Relaxed structures from a DFT study of interstitial H in amorphous In-Zn oxide (In:Zn = 2:1)

They can include metastable forms and reference structures, such as a clean host or a free molecule. Learned potentials proposed many of the starting structures, and made any amorphous part.

A periodic cell (HIn48O96Zn24, charge +1), relaxed in r2SCAN:
169
Lattice="13.0123 0 0 0 13.0123 0 0 0 13.0123" pbc="T T T"
O 3.699 1.38 0.593
O 10.772 6.479 0.673
In 2.846 12.359 0.654
In 9.22 2.788 0.888
O 2.746 7.937 0.948
In 4.213 9.402 0.867
O 7.786 11.109 0.937
Zn 5.775 4.842 0.968
O 0.898 5.598 1.046
O 7.191 6.206 1.102
Zn 7.324 0.092 1.233
Zn 9.724 10.999 1.193
Zn 1.222 9.288 1.411
O 0.238 12.111 1.39
O 0.93 2.303 1.505
In 12.177 1.005 1.556
In 7.481 8.976 1.636
O 11.196 2.907 1.66
O 3.984 5.497 1.658
O 2.741 10.57 1.836
In 12.963 4.101 2.189
O 10.466 12.65 2.163
O 8.218 1.397 2.327
O 5.635 3.172 2.348
O 10.835 9.769 2.273
O 5.683 12.668 2.34
In 11.182 7.495 2.393
O 8.673 4.036 2.517
In 4.56 1.337 2.562
In 2.238 6.717 2.623
O 0.368 7.928 2.563
O 5.459 9.171 2.572
O 2.754 0.158 2.736
O 8.898 7.83 2.829
In 12.073 11.431 2.981
In 8.001 5.946 3.064
Zn 7.297 2.769 3.329
Zn 5.929 11.064 3.266
Zn 10.438 3.746 3.408
O 11.515 5.375 3.36
In 4.421 4.436 3.544
Zn 9.408 0.541 3.621
O 7.715 10.254 3.638
O 12.608 0.571 3.728
In 1.537 1.512 3.842
In 2.685 11.428 3.854
O 0.448 3.29 4.045
O 6.144 5.608 3.967
O 0.798 10.54 3.976
O 2.605 5.306 4.095
In 9.717 9.495 4.105
O 3.669 2.427 4.203
Zn 4.556 8.714 4.258
O 2.693 7.978 4.353
O 11.237 8.039 4.477
O 10.171 2.268 4.639
In 0.469 8.375 4.62
O 4.432 10.678 4.688
O 11.202 11.021 4.853
O 8.878 5.595 5.003
O 7.032 2.618 5.218
Zn 0.98 4.637 5.209
O 8.582 12.611 5.16
Zn 11.856 1.509 5.359
O 1.812 12.946 5.398
In 11.013 6.197 5.494
Zn 7.49 10.851 5.458
O 0.151 6.479 5.667
O 5.15 7.575 5.802
In 0.11 11.519 5.794
O 5.479 0.164 5.875
In 3.324 6.423 5.872
In 4.902 2.292 5.968
In 8.959 3.631 5.975
In 6.58 5.835 5.982
O 9.07 9.816 6.065
O 4.695 4.595 6.205
O 0.542 9.409 6.393
In 7.437 0.784 6.53
Zn 4.84 11.515 6.505
In 10.021 11.763 6.541
O 0.211 2.275 6.633
O 10.789 4.494 6.7
O 1.993 5.003 6.769
O 11.761 12.953 6.756
O 6.587 10.507 7.133
In 1.571 0.762 7.397
O 8.834 2.155 7.397
O 7.625 4.716 7.395
O 7.447 7.454 7.418
O 3.264 2.038 7.52
Zn 0.931 6.531 7.534
O 10.852 7.421 7.487
O 2.739 7.552 7.636
In 5.582 8.684 7.556
Zn 12.079 8.973 7.556
Zn 3.262 3.996 7.737
In 9.177 8.63 7.71
O 1.053 11.584 7.71
O 5.97 1.952 7.782
O 4.054 10.245 7.772
In 12.161 3.505 7.854
In 2.037 9.615 7.904
O 11.005 10.482 8.007
O 8.562 12.532 7.953
H 9.887 5.132 8.425
Zn 7.25 3.133 8.538
O 0.006 5.212 8.728
O 0.298 8.084 8.836
In 12.193 12.012 8.806
Zn 9.495 1.282 8.944
In 4.567 1.07 9.043
In 7.485 6.081 9.068
In 7.446 11.161 9.095
O 0.461 0.763 9.233
O 5.371 7.39 9.174
O 3.132 12.565 9.249
O 9.719 5.54 9.302
O 3.107 4.956 9.427
O 11.029 2.908 9.533
In 11.605 6.723 9.48
O 8.654 9.428 9.512
In 3.298 7.135 9.702
O 5.851 12.517 9.673
O 10.751 0.161 9.916
O 6.484 4.445 9.898
O 2.654 9.289 9.988
In 4.154 10.907 10.015
O 8.001 2.067 10.076
O 5.979 9.935 10.373
Zn 1.637 12.636 10.376
In 1.143 4.786 10.538
O 0.22 11.132 10.458
In 12.223 1.615 10.682
O 4.267 2.21 10.715
Zn 10.444 4.268 10.799
O 11.437 8.301 10.822
In 0.598 8.888 10.833
Zn 7.138 0.589 10.886
In 4.604 4.308 10.866
O 7.842 6.887 10.962
O 8.146 11.761 11.054
O 12.043 5.383 11.166
O 1.619 6.822 11.16
In 6.082 7.933 11.179
O 0.617 2.935 11.298
In 9.734 9.375 11.308
Zn 7.558 3.517 11.351
O 4.492 6.523 11.541
In 9.827 12.828 11.798
O 2.781 4.219 12.085
O 1.589 0.142 12.209
O 9.142 4.302 12.246
In 6.414 11.103 12.244
Zn 5.167 1.787 12.412
O 10.626 10.98 12.397
O 4.137 11.064 12.393
O 11.749 0.6 12.465
O 5.952 3.615 12.491
In 12.731 11.564 12.475
O 6.226 0.194 12.565
O 8.716 1.287 12.637
In 2.025 2.31 12.697
O 0.487 9.627 12.744
In 8.83 6.434 12.807
In 2.877 6.128 12.882
Zn 12.419 6.077 12.872
O 8.823 8.564 12.977
O 6.05 9.036 12.965

A periodic cell (HIn48O96Zn24, charge +1), relaxed in HSE06:
169
Lattice="13.0123 0 0 0 13.0123 0 0 0 13.0123" pbc="T T T"
O 3.699 1.392 0.59
In 2.916 12.363 0.626
O 10.763 6.519 0.677
In 9.216 2.783 0.892
In 4.219 9.395 0.874
O 7.77 11.091 0.945
Zn 5.774 4.844 0.967
O 2.758 7.928 0.953
O 0.892 5.591 1.061
O 7.199 6.203 1.12
Zn 7.313 0.1 1.224
Zn 9.721 11.01 1.194
Zn 1.228 9.283 1.391
O 0.17 12.094 1.394
In 12.154 0.993 1.54
O 0.897 2.296 1.477
In 7.478 8.971 1.63
O 11.185 2.897 1.658
O 3.979 5.497 1.661
O 2.744 10.585 1.809
In 12.953 4.084 2.184
O 10.449 12.653 2.174
O 8.201 1.405 2.328
O 5.624 3.174 2.35
O 10.814 9.77 2.293
O 5.664 12.681 2.334
In 11.181 7.501 2.402
O 8.661 4.044 2.498
In 4.553 1.345 2.559
In 2.232 6.715 2.621
O 0.371 7.936 2.57
O 5.46 9.174 2.57
O 2.748 0.166 2.721
O 8.872 7.833 2.836
In 12.045 11.441 2.999
In 7.997 5.945 3.08
Zn 7.29 2.783 3.333
O 11.536 5.368 3.346
Zn 5.933 11.069 3.253
Zn 10.416 3.766 3.4
In 4.422 4.433 3.539
Zn 9.391 0.558 3.626
O 12.587 0.592 3.707
O 7.708 10.259 3.664
In 1.517 1.494 3.814
In 2.666 11.435 3.821
O 0.508 3.296 4.016
O 6.159 5.576 3.995
O 0.793 10.554 3.981
O 2.636 5.326 4.096
In 9.705 9.488 4.111
O 3.696 2.422 4.206
O 2.684 7.973 4.349
Zn 4.54 8.727 4.261
O 11.227 8.028 4.47
O 10.163 2.296 4.65
In 0.469 8.379 4.62
O 4.401 10.693 4.667
O 11.21 11.01 4.865
O 8.93 5.561 4.974
O 7.029 2.614 5.226
Zn 0.999 4.645 5.195
O 8.603 12.618 5.182
Zn 11.845 1.509 5.355
O 1.778 12.969 5.382
In 11.019 6.189 5.485
Zn 7.519 10.859 5.485
O 0.146 6.484 5.659
O 5.139 7.564 5.812
In 0.117 11.506 5.802
O 5.506 0.15 5.893
In 3.312 6.43 5.876
In 4.906 2.265 5.965
In 8.959 3.637 5.989
In 6.525 5.801 6.008
O 9.096 9.807 6.078
O 4.681 4.589 6.224
O 0.552 9.402 6.393
In 7.445 0.787 6.537
Zn 4.851 11.49 6.491
In 10.04 11.763 6.549
O 0.17 2.31 6.648
O 10.778 4.516 6.721
O 11.782 12.95 6.741
O 1.995 5.011 6.765
O 6.596 10.475 7.146
In 1.524 0.797 7.362
O 8.819 2.163 7.403
O 7.619 4.724 7.391
O 7.436 7.44 7.445
O 3.249 2.013 7.516
Zn 0.925 6.53 7.532
O 10.846 7.435 7.502
O 2.728 7.548 7.641
In 5.58 8.67 7.559
Zn 12.077 8.98 7.559
Zn 3.257 3.988 7.731
In 9.16 8.611 7.708
O 1.075 11.59 7.699
O 5.95 1.947 7.779
O 4.058 10.225 7.766
In 12.14 3.538 7.871
In 2.045 9.614 7.901
O 8.567 12.523 7.945
O 11.041 10.514 7.999
H 9.896 5.158 8.431
Zn 7.225 3.128 8.539
O 0.007 5.22 8.743
O 0.295 8.092 8.845
In 12.216 12.019 8.803
In 4.559 1.045 9.034
Zn 9.484 1.29 8.951
In 7.496 6.072 9.079
In 7.465 11.155 9.095
O 0.474 0.755 9.224
O 5.346 7.418 9.189
O 9.729 5.557 9.309
O 3.167 12.53 9.317
O 3.103 4.95 9.433
In 11.617 6.733 9.487
O 8.696 9.444 9.505
O 11.049 2.92 9.552
O 5.873 12.505 9.633
In 3.29 7.127 9.702
O 10.763 0.173 9.902
O 6.478 4.456 9.89
O 2.653 9.287 9.978
In 4.181 10.877 10.005
O 7.993 2.07 10.086
O 5.997 9.934 10.393
Zn 1.638 12.63 10.384
In 1.149 4.787 10.546
O 0.212 11.141 10.466
In 12.239 1.611 10.667
O 4.318 2.213 10.683
Zn 10.457 4.285 10.814
O 11.444 8.303 10.822
In 0.604 8.898 10.822
Zn 7.128 0.568 10.858
In 4.598 4.303 10.861
O 7.819 6.876 10.971
O 8.151 11.766 11.052
O 12.06 5.392 11.176
O 1.631 6.815 11.161
In 6.07 7.925 11.185
O 0.647 2.919 11.262
Zn 7.552 3.529 11.349
In 9.748 9.368 11.314
O 4.485 6.514 11.539
In 9.838 12.832 11.773
O 2.779 4.209 12.093
O 1.614 0.13 12.23
In 6.43 11.096 12.247
O 9.139 4.309 12.253
O 11.764 0.594 12.44
Zn 5.165 1.793 12.404
O 10.614 10.987 12.391
O 4.173 11.051 12.409
O 6.228 0.192 12.548
O 5.943 3.627 12.481
In 12.726 11.554 12.48
O 8.753 1.273 12.654
In 2.009 2.303 12.703
O 0.484 9.62 12.726
In 8.817 6.437 12.818
In 2.883 6.118 12.883
Zn 12.412 6.097 12.885
O 8.811 8.56 12.96
O 6.044 9.019 12.968

A periodic cell (In48O96Zn24), relaxed in r2SCAN:
168
Lattice="13.0123 0 0 0 13.0123 0 0 0 13.0123" pbc="T T T"
O 3.718 1.392 0.588
In 2.908 12.359 0.642
O 10.782 6.496 0.65
In 9.206 2.78 0.919
O 2.745 7.933 0.943
In 4.219 9.384 0.854
O 7.766 11.097 0.939
Zn 5.783 4.868 0.97
O 0.921 5.599 1.065
O 7.204 6.229 1.132
Zn 7.326 0.103 1.194
Zn 9.707 10.989 1.184
Zn 1.231 9.297 1.407
O 0.213 12.11 1.4
O 0.923 2.304 1.494
In 12.167 1.001 1.561
In 7.471 8.937 1.617
O 11.191 2.897 1.674
O 3.996 5.508 1.668
O 2.756 10.573 1.827
In 12.957 4.101 2.187
O 10.446 12.647 2.161
O 8.177 1.395 2.343
O 10.827 9.771 2.266
O 5.656 12.654 2.292
O 5.639 3.183 2.353
In 11.18 7.499 2.379
In 4.573 1.344 2.566
O 8.678 4.036 2.559
In 2.237 6.718 2.625
O 0.371 7.94 2.556
O 5.461 9.155 2.562
O 2.759 0.168 2.726
O 8.901 7.828 2.836
In 12.054 11.431 2.982
In 8.002 5.946 3.098
Zn 5.941 11.061 3.232
O 11.515 5.381 3.324
Zn 7.293 2.782 3.353
Zn 10.456 3.738 3.439
In 4.425 4.445 3.55
Zn 9.393 0.541 3.621
O 7.704 10.245 3.638
O 12.601 0.575 3.735
In 1.534 1.511 3.837
In 2.687 11.435 3.843
O 0.457 3.291 4.04
O 6.149 5.598 4.009
O 0.798 10.552 3.97
O 2.608 5.31 4.102
In 9.706 9.492 4.098
O 3.679 2.431 4.205
O 2.698 7.989 4.345
Zn 4.563 8.719 4.258
O 11.244 8.051 4.455
O 10.146 2.222 4.613
In 0.471 8.388 4.613
O 4.44 10.686 4.67
O 11.191 11.017 4.851
O 8.871 5.634 5.036
O 7.032 2.619 5.236
Zn 0.953 4.638 5.222
O 8.566 12.597 5.159
Zn 11.847 1.54 5.371
O 1.813 12.956 5.394
In 11.01 6.222 5.487
Zn 7.48 10.847 5.455
O 0.16 6.497 5.648
O 5.149 7.579 5.81
In 0.104 11.533 5.786
O 5.482 0.171 5.876
In 3.312 6.431 5.875
In 4.908 2.301 5.975
In 8.981 3.644 5.989
In 6.574 5.835 6.038
O 9.059 9.802 6.061
O 4.69 4.597 6.235
O 10.945 4.359 6.395
O 0.52 9.424 6.386
In 7.445 0.788 6.535
Zn 4.84 11.52 6.495
In 10.013 11.756 6.538
O 0.181 2.288 6.668
O 1.985 5.008 6.768
O 11.752 12.95 6.751
O 6.583 10.494 7.131
In 1.543 0.785 7.395
O 8.861 2.147 7.394
O 7.654 4.681 7.386
O 10.837 7.41 7.437
O 3.26 2.038 7.518
Zn 0.901 6.531 7.53
O 7.43 7.418 7.502
O 2.695 7.567 7.612
In 5.573 8.682 7.569
Zn 12.064 8.954 7.551
Zn 3.251 4.002 7.738
In 9.164 8.609 7.702
O 1.053 11.596 7.7
O 5.978 1.953 7.787
O 4.039 10.262 7.756
In 12.079 3.54 7.868
In 2.021 9.629 7.89
O 11.002 10.476 7.997
O 8.561 12.526 7.951
Zn 7.253 3.129 8.554
O 13.009 5.206 8.723
O 0.269 8.066 8.833
In 12.185 12.004 8.799
In 4.56 1.073 9.037
Zn 9.514 1.305 8.958
In 7.8 5.991 9.104
In 7.454 11.151 9.09
O 0.45 0.736 9.234
O 5.239 7.473 9.188
O 3.131 12.572 9.275
O 3.104 4.959 9.426
O 9.802 5.591 9.506
In 11.56 6.683 9.491
O 8.678 9.429 9.508
O 11.011 2.885 9.553
O 5.853 12.516 9.633
In 3.235 7.148 9.693
O 10.745 0.147 9.919
O 6.547 4.477 9.903
O 2.614 9.319 9.973
In 4.155 10.901 9.99
O 8.007 2.056 10.096
O 5.987 9.95 10.361
Zn 1.623 12.622 10.383
In 1.148 4.77 10.534
O 0.199 11.13 10.46
In 12.225 1.61 10.678
O 4.325 2.244 10.694
In 4.638 4.346 10.849
Zn 10.435 4.3 10.812
O 11.454 8.289 10.841
In 0.572 8.886 10.826
Zn 7.116 0.572 10.856
O 7.811 6.907 11.001
O 8.14 11.761 11.05
In 6.047 7.918 11.125
O 0.69 2.873 11.231
O 12.127 5.32 11.207
O 1.622 6.83 11.161
In 9.747 9.353 11.311
Zn 7.574 3.522 11.361
O 4.49 6.495 11.552
In 9.821 12.825 11.795
O 2.791 4.21 12.086
O 1.607 0.117 12.226
In 6.417 11.087 12.237
O 9.138 4.275 12.308
Zn 5.185 1.815 12.407
O 4.151 11.047 12.384
O 10.621 10.978 12.395
O 6.203 0.188 12.535
O 11.75 0.602 12.464
O 5.963 3.638 12.498
In 12.733 11.565 12.482
O 8.706 1.243 12.696
In 2.034 2.303 12.698
O 0.496 9.633 12.741
In 8.832 6.428 12.797
In 2.877 6.116 12.883
Zn 12.439 6.08 12.882
O 6.047 9.011 12.939
O 8.854 8.567 13

A periodic cell (In48O96Zn24), relaxed in HSE06:
168
Lattice="13.0123 0 0 0 13.0123 0 0 0 13.0123" pbc="T T T"
O 3.709 1.397 0.581
In 2.945 12.36 0.62
O 10.771 6.529 0.658
In 9.208 2.777 0.919
O 2.76 7.924 0.949
In 4.223 9.384 0.864
O 7.752 11.081 0.943
Zn 5.782 4.865 0.964
O 0.916 5.592 1.083
O 7.21 6.221 1.143
Zn 7.325 0.119 1.181
Zn 9.705 11.003 1.188
Zn 1.235 9.285 1.385
O 0.158 12.095 1.401
In 12.146 0.991 1.547
O 0.892 2.299 1.47
In 7.469 8.935 1.605
O 11.184 2.89 1.668
O 3.992 5.506 1.669
O 2.753 10.585 1.807
In 12.952 4.085 2.187
O 10.435 12.649 2.174
O 8.176 1.407 2.341
O 10.808 9.772 2.285
O 5.657 12.68 2.3
O 5.63 3.183 2.351
In 11.178 7.502 2.389
O 8.667 4.046 2.537
In 4.562 1.352 2.556
In 2.232 6.715 2.623
O 0.374 7.945 2.563
O 5.465 9.163 2.559
O 2.754 0.174 2.716
O 8.873 7.833 2.838
In 12.031 11.44 2.998
In 7.996 5.947 3.108
Zn 5.951 11.071 3.218
O 11.536 5.372 3.312
Zn 7.29 2.791 3.352
Zn 10.434 3.759 3.425
In 4.429 4.442 3.543
Zn 9.383 0.558 3.627
O 12.585 0.594 3.715
O 7.702 10.254 3.662
In 1.516 1.491 3.817
In 2.668 11.439 3.815
O 0.516 3.295 4.017
O 6.16 5.571 4.034
O 0.793 10.565 3.978
O 2.64 5.329 4.102
In 9.696 9.486 4.102
O 3.709 2.426 4.207
O 2.691 7.983 4.341
Zn 4.548 8.732 4.26
O 11.232 8.038 4.447
O 10.142 2.251 4.622
In 0.469 8.39 4.613
O 4.412 10.7 4.65
O 11.197 11.006 4.86
O 8.911 5.603 5.007
O 7.03 2.611 5.239
Zn 0.971 4.649 5.207
O 8.588 12.605 5.181
Zn 11.837 1.538 5.369
O 1.782 12.975 5.382
In 11.012 6.218 5.486
Zn 7.51 10.855 5.481
O 0.153 6.502 5.642
O 5.14 7.567 5.819
In 0.108 11.518 5.795
O 5.508 0.156 5.897
In 3.304 6.436 5.879
In 4.917 2.275 5.97
In 8.984 3.644 5.997
In 6.532 5.8 6.061
O 9.083 9.791 6.072
O 4.683 4.592 6.255
O 10.93 4.382 6.428
O 0.528 9.416 6.386
In 7.454 0.787 6.545
Zn 4.85 11.495 6.48
In 10.03 11.755 6.546
O 0.148 2.312 6.684
O 11.77 12.945 6.737
O 1.99 5.014 6.763
O 6.591 10.458 7.144
In 1.505 0.813 7.365
O 8.848 2.151 7.399
O 7.66 4.687 7.381
O 10.823 7.422 7.445
O 3.247 2.014 7.513
Zn 0.896 6.527 7.528
O 7.416 7.399 7.533
O 2.684 7.563 7.616
In 5.569 8.667 7.569
Zn 12.058 8.957 7.552
Zn 3.249 3.993 7.734
In 9.14 8.591 7.7
O 4.04 10.245 7.748
O 1.072 11.6 7.691
O 5.96 1.951 7.782
In 12.069 3.568 7.881
In 2.027 9.628 7.884
O 8.562 12.51 7.939
O 11.038 10.505 7.989
Zn 7.232 3.125 8.553
O -0.001 5.213 8.739
O 0.259 8.068 8.841
In 12.204 12.013 8.797
In 4.554 1.05 9.024
Zn 9.516 1.334 8.97
In 7.819 5.976 9.115
In 7.47 11.146 9.091
O 0.465 0.729 9.227
O 5.204 7.524 9.212
O 3.165 12.542 9.339
O 3.101 4.955 9.431
O 9.814 5.614 9.529
In 11.57 6.693 9.501
O 8.714 9.443 9.502
O 11.034 2.895 9.568
O 5.871 12.508 9.593
In 3.222 7.143 9.694
O 10.757 0.161 9.906
O 6.544 4.485 9.892
O 2.606 9.323 9.96
In 4.178 10.87 9.972
O 8.004 2.061 10.105
O 6.001 9.956 10.385
Zn 1.624 12.611 10.389
In 1.153 4.772 10.545
O 0.187 11.139 10.466
In 12.242 1.605 10.667
O 4.369 2.25 10.657
Zn 7.108 0.555 10.828
In 4.635 4.343 10.842
Zn 10.454 4.316 10.827
O 11.46 8.295 10.841
In 0.573 8.898 10.814
O 7.786 6.887 11.008
O 8.142 11.768 11.048
In 6.04 7.911 11.134
O 0.707 2.865 11.21
O 12.146 5.331 11.22
O 1.638 6.826 11.162
In 9.76 9.349 11.315
Zn 7.567 3.533 11.36
O 4.489 6.481 11.552
In 9.829 12.83 11.77
O 2.787 4.202 12.091
O 1.617 0.109 12.24
In 6.425 11.087 12.242
O 9.136 4.278 12.313
O 11.758 0.599 12.443
Zn 5.17 1.815 12.391
O 4.178 11.04 12.41
O 10.608 10.986 12.39
O 6.206 0.191 12.521
O 5.951 3.643 12.485
In 12.723 11.557 12.484
O 8.738 1.227 12.714
In 2.013 2.299 12.705
O 0.496 9.632 12.723
In 8.819 6.429 12.805
In 2.887 6.107 12.883
Zn 12.43 6.09 12.9
O 6.038 8.998 12.942
O 8.837 8.561 12.977

A periodic cell (HIn48O96Zn24, charge +1), relaxed in r2SCAN:
169
Lattice="13.0123 0 0 0 13.0123 0 0 0 13.0123" pbc="T T T"
O 3.703 1.346 0.564
O 10.788 6.509 0.639
In 2.749 12.342 0.655
In 4.187 9.384 0.823
In 9.226 2.806 0.877
Zn 5.804 4.924 0.921
O 2.725 7.931 0.942
O 7.689 11.078 1.027
O 0.926 5.597 1.067
O 7.209 6.308 1.135
Zn 9.659 10.936 1.193
Zn 7.272 0.043 1.383
Zn 1.208 9.28 1.406
O 0.264 12.11 1.385
O 0.939 2.297 1.493
In 12.183 1.003 1.563
O 4.021 5.533 1.642
In 7.44 8.822 1.594
O 11.201 2.897 1.664
O 2.744 10.562 1.838
O 10.459 12.627 2.131
In 12.966 4.095 2.183
O 8.257 1.404 2.283
O 5.654 3.179 2.316
O 10.828 9.759 2.262
In 11.183 7.482 2.383
In 4.527 1.383 2.519
O 8.681 4.037 2.54
O 5.436 9.14 2.54
In 2.231 6.723 2.63
O 0.368 7.932 2.562
O 2.764 0.164 2.733
O 8.921 7.803 2.831
O 5.815 12.816 2.803
In 12.057 11.418 2.961
In 8.016 5.933 3.102
Zn 5.979 10.973 3.162
Zn 7.308 2.753 3.309
O 11.516 5.372 3.321
Zn 10.46 3.727 3.425
In 4.44 4.465 3.481
Zn 9.438 0.539 3.602
O 12.604 0.568 3.732
O 7.695 10.162 3.674
In 2.67 11.423 3.844
In 1.534 1.507 3.862
O 0.473 3.292 4.036
O 6.157 5.588 4.013
O 0.784 10.551 3.969
O 2.641 5.313 4.098
In 9.712 9.474 4.099
O 3.707 2.452 4.215
Zn 4.554 8.706 4.252
O 2.696 7.989 4.35
O 11.252 8.046 4.459
O 10.147 2.217 4.609
In 0.471 8.388 4.618
O 4.428 10.676 4.66
O 11.181 11.019 4.836
H 5.586 12.966 4.763
O 8.87 5.643 5.05
O 8.557 12.578 5.127
O 7.031 2.583 5.202
Zn 0.965 4.641 5.213
Zn 11.845 1.533 5.38
O 1.83 12.948 5.398
In 11.026 6.225 5.492
Zn 7.487 10.791 5.468
O 0.174 6.495 5.644
O 5.482 0.112 5.728
O 5.159 7.595 5.813
In 0.094 11.534 5.786
In 3.326 6.43 5.884
In 4.934 2.464 5.977
In 9.008 3.67 5.993
In 6.599 5.875 6.036
O 9.069 9.784 6.075
O 4.719 4.634 6.309
O 10.975 4.358 6.386
O 0.517 9.431 6.385
In 7.548 0.822 6.497
Zn 4.813 11.403 6.47
In 10.01 11.736 6.532
O 0.2 2.274 6.664
O 11.735 12.947 6.743
O 1.996 5.003 6.761
O 6.556 10.521 7.135
In 1.568 0.78 7.405
O 8.913 2.164 7.384
O 7.634 4.657 7.37
O 10.84 7.414 7.441
O 3.3 2.046 7.52
Zn 0.907 6.527 7.528
O 7.437 7.42 7.514
O 2.697 7.564 7.618
In 5.58 8.678 7.593
Zn 12.064 8.959 7.552
O 6.001 1.813 7.691
In 9.173 8.616 7.734
O 1.043 11.601 7.703
Zn 3.214 4.001 7.781
O 4.023 10.248 7.789
In 12.092 3.525 7.867
In 1.999 9.621 7.908
O 8.547 12.524 7.931
O 10.996 10.475 8.002
Zn 7.181 3.111 8.512
O 13.01 5.204 8.716
O 0.278 8.075 8.83
In 12.166 12.02 8.794
Zn 9.505 1.345 8.993
In 4.579 1.073 9.064
In 7.795 5.969 9.101
In 7.436 11.202 9.125
O 0.44 0.748 9.226
O 5.233 7.466 9.195
O 3.132 12.582 9.247
O 3.089 4.966 9.448
O 9.8 5.588 9.483
In 11.558 6.683 9.48
O 8.656 9.473 9.512
O 11.009 2.885 9.555
In 3.227 7.155 9.702
O 5.846 12.544 9.751
O 10.729 0.151 9.932
O 6.524 4.464 9.874
O 7.923 2.05 10.023
O 2.605 9.325 9.992
In 4.134 10.91 10.024
O 5.975 9.964 10.367
Zn 1.61 12.609 10.351
In 1.135 4.779 10.536
O 0.181 11.133 10.452
In 12.22 1.608 10.687
O 4.354 2.249 10.709
Zn 10.435 4.309 10.8
O 11.441 8.3 10.821
In 0.559 8.888 10.827
In 4.639 4.358 10.861
Zn 7.153 0.613 10.999
O 7.811 6.915 10.986
In 6.048 7.925 11.115
O 8.128 11.78 11.106
O 0.671 2.89 11.238
O 12.119 5.336 11.199
O 1.613 6.834 11.167
Zn 7.589 3.505 11.332
In 9.742 9.369 11.297
O 4.49 6.5 11.561
In 9.829 12.837 11.83
O 2.796 4.206 12.092
O 1.573 0.146 12.18
O 9.127 4.319 12.286
In 6.401 11.1 12.259
Zn 5.199 1.822 12.43
O 10.6 10.977 12.416
O 4.126 11.077 12.407
O 11.755 0.596 12.478
O 8.753 1.404 12.498
O 5.982 3.652 12.492
In 12.705 11.564 12.471
O 6.233 0.199 12.71
In 2.031 2.308 12.683
O 0.502 9.651 12.738
In 8.85 6.447 12.773
In 2.865 6.119 12.878
Zn 12.444 6.077 12.88
O 6.025 9.013 12.928
O 8.847 8.591 12.99
